Relaxed surfaces of Ho7S8 (Fm-3m)

Miller indices refer to the conventional cell with roughly a = 10.9 Å. A slab's termination, or an adsorbate's site, needn't be the most stable one. Unless it was free, the lattice is the bulk crystal's, which may come from another functional.

A (100) slab (14 Ho and 16 S atoms), relaxed in r2SCAN with the first 15 atoms held:
30
Lattice="7.7264 0 0 0 7.7264 0 0 0 23.5377" pbc="T T F"
S 0 0 10.404
S 3.863 0 10.402
Ho 1.932 1.932 10.402
Ho 5.795 1.932 10.402
S 0 3.863 10.402
S 3.863 3.863 10.399
Ho 1.932 5.795 10.402
Ho 5.795 5.795 10.402
Ho 3.863 0 13.133
S 1.93 1.93 13.133
S 5.797 1.93 13.133
Ho 0 3.863 13.133
Ho 3.863 3.863 13.133
S 1.93 5.797 13.133
S 5.797 5.797 13.133
S 1.894 1.894 7.609
S 5.833 1.894 7.609
S 1.894 5.833 7.609
S 5.833 5.833 7.609
Ho 0 0 7.792
Ho 3.863 0 7.818
Ho 0 3.863 7.818
Ho 1.934 1.934 15.7
Ho 5.793 1.934 15.7
Ho 1.934 5.793 15.7
Ho 5.793 5.793 15.7
S 3.863 0 15.986
S 0 3.863 15.986
S 3.863 3.863 16.027
S 0 0 16.239
